Relaxed surfaces of AlN (Pbca)

Miller indices refer to the conventional cell with roughly a = 6.2 Å, b = 5.3 Å, c = 5.3 Å. A slab's termination, or an adsorbate's site, needn't be the most stable one. Unless it was free, the lattice is the bulk crystal's, which may come from another functional.

A (001) slab (16 Al and 16 N atoms), relaxed in r2SCAN:
32
Lattice="5.3868 0 0 0 6.156 0 0 0 22.5321" pbc="T T F"
N 0.469 0.777 7.212
N 3.162 2.301 7.212
Al 2.282 3.805 7.357
Al 4.975 5.429 7.357
Al 2.205 0.845 7.724
Al 4.899 2.233 7.724
N 0.488 3.879 7.681
N 3.182 5.355 7.681
Al 0.458 3.864 9.649
Al 3.151 5.37 9.649
N 2.218 0.805 9.717
N 4.911 2.273 9.717
N 2.211 3.884 10.25
N 4.905 5.35 10.25
Al 0.481 0.818 10.335
Al 3.174 2.26 10.335
Al 2.213 3.896 12.197
Al 4.906 5.338 12.197
N 0.482 0.806 12.283
N 3.175 2.272 12.283
N 0.476 3.883 12.816
N 3.169 5.351 12.816
Al 2.235 0.786 12.883
Al 4.929 2.292 12.883
Al 0.488 3.923 14.808
Al 3.182 5.311 14.808
N 2.205 0.801 14.851
N 4.898 2.277 14.851
Al 0.412 0.727 15.175
Al 3.105 2.351 15.175
N 2.225 3.855 15.32
N 4.918 5.379 15.32

A (210) slab (32 Al and 32 N atoms), relaxed in r2SCAN:
64
Lattice="5.2266 0 0 0 12.4084 0 0 0 22.8947" pbc="T T F"
N 4.267 1.534 7.118
N 3.604 4.678 7.079
N 3.573 7.738 7.118
N 4.236 10.882 7.079
Al 0.78 1.532 7.324
Al 1.849 4.714 7.276
Al 1.833 7.736 7.324
Al 0.765 10.919 7.276
N 0.968 6.201 7.794
Al 4.288 6.196 7.756
N 1.645 12.405 7.794
Al 3.552 12.4 7.756
N 1.604 3.021 7.934
Al 3.609 3.032 7.883
N 1.009 9.226 7.934
Al 4.231 9.236 7.883
N 3.6 0.02 9.74
Al 0.901 3.163 9.686
N 4.228 3.166 9.68
N 4.24 6.225 9.74
Al 1.712 9.367 9.686
N 3.612 9.37 9.68
Al 1.734 0.007 9.757
Al 0.879 6.211 9.757
N 1.622 4.667 10.487
Al 3.533 4.677 10.486
N 0.992 10.871 10.487
Al 4.307 10.881 10.486
N 0.997 1.502 10.57
Al 4.295 1.516 10.582
N 1.616 7.706 10.57
Al 3.545 7.72 10.582
Al 1.682 1.635 12.312
N 3.611 1.649 12.325
Al 0.931 7.839 12.312
N 4.229 7.853 12.325
Al 1.693 4.678 12.408
N 3.605 4.687 12.408
Al 0.92 10.882 12.408
N 4.235 10.891 12.408
Al 4.348 3.143 13.138
Al 3.492 9.347 13.138
N 0.987 3.13 13.155
N 0.999 6.189 13.214
Al 4.326 6.191 13.208
N 1.627 9.334 13.155
N 1.614 12.393 13.214
Al 3.514 12.395 13.208
Al 0.996 0.118 15.012
N 4.217 0.129 14.961
Al 1.618 6.322 15.012
N 3.623 6.333 14.961
Al 0.939 3.158 15.139
N 4.259 3.154 15.1
Al 1.675 9.363 15.139
N 3.581 9.358 15.1
Al 3.393 1.618 15.571
Al 3.378 4.64 15.619
Al 4.446 7.822 15.571
Al 4.462 10.844 15.619
N 1.653 1.616 15.777
N 1.623 4.676 15.815
N 0.96 7.821 15.777
N 0.991 10.881 15.815

A (100) slab (16 Al and 16 N atoms), relaxed in r2SCAN:
32
Lattice="5.2266 0 0 0 5.3868 0 0 0 24.6015" pbc="T T F"
N 3.561 0.5 7.007
N 0.948 2.193 7.007
Al 1.795 0.628 7.189
Al 4.409 2.065 7.189
Al 1.69 3.179 8.368
N 3.607 3.188 8.406
N 0.994 4.892 8.406
Al 4.303 4.902 8.368
N 4.232 0.49 10.037
N 1.618 2.204 10.037
Al 0.908 0.476 10.057
Al 3.521 2.217 10.057
Al 0.92 3.165 11.477
N 4.229 3.186 11.487
N 1.616 4.894 11.487
Al 3.534 4.915 11.477
Al 1.693 0.472 13.124
N 3.611 0.493 13.115
N 0.998 2.2 13.115
Al 4.306 2.222 13.124
Al 1.706 3.169 14.544
Al 4.319 4.911 14.544
N 3.608 3.183 14.564
N 0.995 4.897 14.564
Al 0.923 0.485 16.234
N 4.233 0.495 16.195
N 1.619 2.198 16.195
Al 3.537 2.208 16.234
Al 0.818 3.322 17.412
Al 3.431 4.759 17.412
N 4.279 3.194 17.595
N 1.666 4.886 17.595

A (230) slab (56 Al and 56 N atoms), relaxed in r2SCAN:
112
Lattice="5.2266 0 0 0 21.3809 0 0 0 23.3474" pbc="T T F"
N 1.643 0.473 6.968
N 0.989 5.705 7.001
N 0.971 11.163 6.968
N 1.625 16.395 7.001
N 4.282 2.211 7.111
N 4.256 7.616 7.056
N 3.558 12.902 7.111
N 3.583 18.306 7.056
Al 3.417 0.655 7.157
Al 4.393 5.808 7.181
Al 0.846 7.51 7.202
Al 4.423 11.345 7.157
Al 3.447 16.499 7.181
Al 1.767 18.201 7.202
Al 0.821 2.024 7.27
Al 1.792 12.715 7.27
Al 1.679 4.942 8.502
N 1.643 8.497 8.496
Al 3.543 8.503 8.468
Al 0.934 15.632 8.502
N 0.971 19.187 8.496
Al 4.297 19.193 8.468
N 1.625 3.051 8.575
Al 3.552 3.071 8.574
N 3.598 4.951 8.575
Al 0.945 10.214 8.582
N 4.226 10.23 8.642
N 0.989 13.741 8.575
Al 4.288 13.761 8.574
N 4.242 15.642 8.575
Al 1.669 20.904 8.582
N 3.614 20.92 8.642
N 1.006 5.82 10.043
N 1.607 16.511 10.043
N 0.997 0.397 10.106
Al 4.309 0.408 10.143
Al 0.925 2.3 10.146
Al 4.311 5.854 10.073
N 1.616 11.088 10.106
Al 3.531 11.098 10.143
Al 1.688 12.99 10.146
Al 3.529 16.545 10.073
N 4.233 2.312 10.157
Al 1.712 7.55 10.167
N 3.613 7.582 10.177
N 3.607 13.002 10.157
Al 0.902 18.24 10.167
N 4.227 18.273 10.177
N 1.62 3.17 11.63
Al 3.54 3.185 11.644
N 0.997 8.434 11.646
N 0.993 13.86 11.63
Al 4.3 13.875 11.644
N 1.616 19.125 11.646
Al 0.927 4.903 11.704
N 4.233 4.918 11.717
Al 4.305 8.445 11.677
Al 0.922 10.333 11.671
N 4.229 10.344 11.701
Al 1.687 15.593 11.704
N 3.607 15.608 11.717
Al 3.535 19.135 11.677
Al 1.692 21.024 11.671
N 3.611 21.034 11.701
N 0.999 0.505 13.171
Al 4.325 0.538 13.18
N 1.619 5.776 13.191
Al 3.538 5.788 13.201
Al 1.696 7.679 13.204
N 3.61 7.69 13.241
N 1.614 11.196 13.171
Al 3.515 11.228 13.18
N 0.994 16.466 13.191
Al 4.301 16.478 13.201
Al 0.917 18.37 13.204
N 4.23 18.381 13.241
Al 1.698 2.233 13.275
N 3.62 2.267 13.304
Al 0.915 12.924 13.275
N 4.22 12.958 13.304
N 1 8.548 14.706
N 1.613 19.239 14.706
N 0.985 3.136 14.773
Al 4.293 3.146 14.845
Al 0.939 5.017 14.774
N 4.238 5.037 14.773
Al 4.282 8.564 14.765
N 1.629 13.827 14.773
Al 3.547 13.836 14.845
Al 1.675 15.707 14.774
N 3.602 15.727 14.773
Al 3.558 19.254 14.765
Al 1.684 10.275 14.88
N 3.584 10.281 14.851
Al 0.93 20.966 14.88
N 4.256 20.971 14.851
Al 3.459 0.577 16.146
Al 3.434 6.063 16.078
Al 4.381 11.268 16.146
Al 4.406 16.754 16.078
Al 1.78 2.279 16.167
N 1.669 5.876 16.236
Al 0.804 7.433 16.19
Al 0.834 12.97 16.167
N 0.944 16.567 16.236
Al 1.81 18.123 16.19
N 1.643 0.472 16.291
N 3.602 2.383 16.346
N 0.97 11.162 16.291
N 4.238 13.073 16.346
N 4.256 7.615 16.379
N 3.584 18.305 16.379

A (010) slab (16 Al and 16 N atoms), relaxed in r2SCAN:
32
Lattice="5.2266 0 0 0 6.156 0 0 0 22.9853" pbc="T T F"
N 1.628 0.779 6.989
N 0.985 3.857 6.989
Al 3.379 0.832 7.224
Al 4.461 3.91 7.224
Al 0.987 2.225 7.837
Al 1.627 5.303 7.837
N 4.228 2.239 7.953
N 3.612 5.317 7.953
N 1.614 2.285 9.647
N 0.999 5.363 9.647
Al 3.519 2.276 9.714
Al 4.321 5.354 9.714
Al 0.934 0.841 10.594
N 4.23 0.834 10.646
Al 1.68 3.919 10.594
N 3.61 3.913 10.646
N 1.617 0.834 12.339
N 0.997 3.913 12.339
Al 3.547 0.841 12.391
Al 4.293 3.919 12.391
Al 0.906 2.276 13.271
N 4.228 2.285 13.339
Al 1.708 5.354 13.271
N 3.612 5.363 13.339
N 1.614 2.239 15.033
N 0.999 5.317 15.033
Al 3.6 2.225 15.148
Al 4.24 5.303 15.148
Al 0.765 0.832 15.761
Al 1.848 3.91 15.761
N 4.241 0.779 15.997
N 3.599 3.857 15.997

A (021) slab (40 Al and 40 N atoms), relaxed in r2SCAN:
80
Lattice="6.156 0 0 0 11.7596 0 0 0 25.8862" pbc="T T F"
Al 0.821 0.825 7.65
Al 2.257 6.705 7.65
Al 3.743 0.957 7.716
Al 5.491 6.837 7.716
N 0.755 5.794 7.819
N 2.323 11.674 7.819
N 5.335 0.194 8.101
N 3.899 6.074 8.101
N 0.794 2.481 8.313
N 2.284 8.361 8.313
N 3.853 2.671 8.461
N 5.381 8.551 8.461
Al 5.447 2.064 9.181
Al 3.921 4.525 9.172
Al 3.787 7.944 9.181
Al 5.313 10.405 9.172
Al 2.217 2.549 9.415
Al 0.861 8.429 9.415
Al 0.83 5.262 9.629
Al 2.248 11.142 9.629
N 2.321 4.276 10.191
N 0.757 10.156 10.191
N 5.341 4.713 10.418
N 3.893 10.593 10.418
N 2.273 1.097 10.633
N 0.805 6.977 10.633
N 5.349 1.656 10.956
N 3.885 7.536 10.956
Al 3.911 0.552 11.383
Al 5.324 6.432 11.383
Al 0.842 1.303 11.804
Al 5.341 3.385 11.763
Al 2.236 7.183 11.804
Al 3.893 9.265 11.763
Al 2.282 4.084 12.06
Al 0.796 9.963 12.06
N 0.832 3.057 12.639
N 2.246 8.936 12.639
N 3.887 3.539 12.898
N 5.347 9.418 12.898
N 2.269 5.753 12.988
N 0.809 11.633 12.988
N 3.91 0.356 13.247
N 5.324 6.235 13.247
Al 3.874 5.208 13.827
Al 5.36 11.088 13.827
Al 2.263 0.027 14.123
Al 3.92 2.109 14.082
Al 0.815 5.907 14.123
Al 5.314 7.989 14.082
Al 0.833 2.86 14.503
Al 2.246 8.74 14.503
N 2.271 1.756 14.93
N 0.807 7.636 14.93
N 5.351 2.315 15.253
N 3.883 8.195 15.253
N 0.815 4.579 15.468
N 2.263 10.459 15.468
N 3.835 5.016 15.695
N 5.399 10.896 15.695
Al 5.326 4.03 16.257
Al 3.908 9.91 16.257
Al 5.295 0.863 16.471
Al 3.94 6.743 16.471
Al 2.369 1.348 16.706
Al 2.235 4.767 16.714
Al 0.709 7.228 16.706
Al 0.843 10.647 16.714
N 0.775 0.741 17.426
N 2.303 6.621 17.426
N 3.872 0.931 17.573
N 5.362 6.811 17.573
N 2.257 3.218 17.785
N 0.821 9.098 17.785
N 5.401 3.498 18.067
N 3.833 9.378 18.067
Al 0.665 2.455 18.17
Al 3.899 2.587 18.237
Al 2.413 8.335 18.17
Al 5.335 8.467 18.237

A (110) slab (24 Al and 24 N atoms), relaxed in r2SCAN with the first 16 atoms held:
48
Lattice="5.2266 0 0 0 8.1802 0 0 0 25.3718" pbc="T T F"
Al 1.693 4.326 11.014
N 3.611 4.344 11.026
N 0.998 2.606 11.238
Al 4.306 2.623 11.25
Al 0.921 7.335 11.96
N 4.229 7.344 11.979
N 0.998 5.469 12.312
Al 4.306 5.478 12.331
Al 0.921 2.009 13.041
N 4.229 2.027 13.053
N 1.615 0.289 13.265
Al 3.534 0.307 13.277
Al 1.693 5.018 13.987
N 3.611 5.028 14.006
N 1.615 3.152 14.339
Al 3.534 3.162 14.358
N 3.547 0.755 6.973
Al 1.793 0.602 7.175
N 0.959 7.215 7.193
Al 4.414 7.434 7.344
N 4.242 3.776 7.977
N 1.011 1.899 8.233
Al 4.215 1.954 8.201
Al 0.782 3.721 8.171
Al 0.933 6.618 8.962
N 4.22 6.638 9.018
N 1.633 4.917 9.211
Al 3.538 4.913 9.185
Al 1.699 1.456 9.952
N 3.611 1.472 9.951
N 1.613 7.77 10.279
Al 3.533 7.791 10.31
Al 1.69 7.863 15.067
N 3.617 7.897 15.091
N 0.993 6.147 15.309
Al 4.339 6.182 15.298
Al 0.934 2.741 16.033
N 4.244 2.735 16.022
N 0.984 0.875 16.349
Al 4.303 0.881 16.426
Al 3.406 3.916 17.116
Al 0.944 5.526 17.204
N 4.256 5.539 17.176
N 1.651 3.837 17.294
Al 1.776 0.309 17.883
N 3.604 0.438 18.044
Al 3.444 6.812 18.199
N 1.634 6.747 18.359

A (231) slab (56 Al and 56 N atoms), relaxed in r2SCAN with the first 40 atoms held:
112
Lattice="9.7074 0 0 1.7243 12.0081 0 0 0 24.2325" pbc="T T F"
Al 6.974 4.601 10.494
Al 2.486 7.665 10.544
N 4.017 6.539 10.574
N 9.244 9.597 10.618
N 2.822 0.046 10.749
Al 7.42 9.993 10.714
Al 1.208 1.049 10.763
N 8.049 3.103 10.794
N 6.372 8.476 11.245
Al 7.001 1.586 11.325
Al 3.506 10.53 11.275
N 1.891 11.533 11.289
N 5.177 1.982 11.421
Al 2.228 3.914 11.495
N 10.404 5.04 11.465
Al 7.447 6.978 11.545
Al 4.159 0.456 11.981
Al 9.379 3.519 12.031
N 1.203 2.393 12.061
N 6.429 5.451 12.105
Al 4.606 5.847 12.201
N 1.733 7.908 12.236
Al 9.826 8.911 12.25
N 6.959 10.965 12.281
N 3.558 4.33 12.732
Al 10.399 6.384 12.762
N 8.785 7.388 12.776
Al 5.911 9.448 12.812
N 4.088 9.845 12.908
N 7.59 0.894 12.952
Al 4.633 2.832 13.031
Al 10.845 11.776 12.982
Al 3.07 8.318 13.468
N 9.82 10.256 13.548
Al 8.289 11.382 13.518
N 3.615 1.305 13.592
Al 1.792 1.701 13.688
N 8.626 3.762 13.723
Al 7.012 4.765 13.737
N 4.145 6.819 13.768
N 1.329 2.558 6.762
N 6.649 5.677 6.944
Al 9.538 3.528 7.022
Al 5.114 6.568 7.231
Al 1.255 0.943 7.549
N 7.964 2.911 7.618
Al 6.614 4.07 7.712
N 3.519 5.9 7.651
N 8.462 8.299 7.794
N 3.897 11.433 7.813
Al 1.799 6.159 7.963
Al 6.98 9.241 8.021
N 10.301 4.796 8.204
Al 7.491 6.802 8.177
N 5.742 7.933 8.272
N 4.578 1.328 8.526
Al 1.706 3.245 8.527
Al 2.86 10.158 8.517
N 10.815 10.277 8.457
Al 6.004 0.312 8.782
Al 9.824 8.79 8.891
Al 5.242 11.875 8.978
N 6.834 10.713 9.053
N 0.638 1.747 9.177
Al 8.508 2.133 9.213
N 5.629 4.153 9.279
Al 4.036 5.163 9.309
N 1.16 7.233 9.303
N 7.487 0.616 9.751
Al 4.582 2.639 9.758
N 2.974 3.676 9.793
Al 9.773 5.727 9.82
N 7.959 6.103 9.88
Al 5.017 8.079 9.986
N 3.507 9.194 9.969
Al 10.278 11.087 10.022
N 0.743 0.176 14.229
Al 7.548 2.237 14.267
N 5.97 3.254 14.306
Al 3.078 5.341 14.324
N 1.264 5.729 14.438
N 6.529 8.742 14.424
Al 8.059 7.611 14.488
Al 3.564 10.676 14.577
Al 9.902 4.233 15.029
N 7.006 6.133 14.997
Al 5.486 7.265 14.993
N 2.535 9.145 15.08
Al 10.416 9.579 15.124
Al 4.155 0.623 15.327
N 1.269 2.653 15.315
N 7.57 11.576 15.256
Al 6.383 10.175 15.504
Al 9.832 1.231 15.602
N 9.333 8.08 15.71
N 4.898 11.1 15.697
N 8.102 1.458 15.866
N 3.599 4.624 15.962
Al 5.288 3.372 16.082
Al 2.795 3.026 16.235
Al 10.338 6.509 16.155
Al 9.071 11.891 16.275
N 4.192 1.972 16.514
N 9.32 5.044 16.563
Al 7.561 5.234 16.553
Al 3.041 8.148 16.574
N 4.676 7.416 16.651
N 10.069 10.503 16.796
Al 4.68 5.665 17.033
N 6.075 4.553 17.27
Al 10.015 8.777 17.316
N 1.604 7.524 17.457
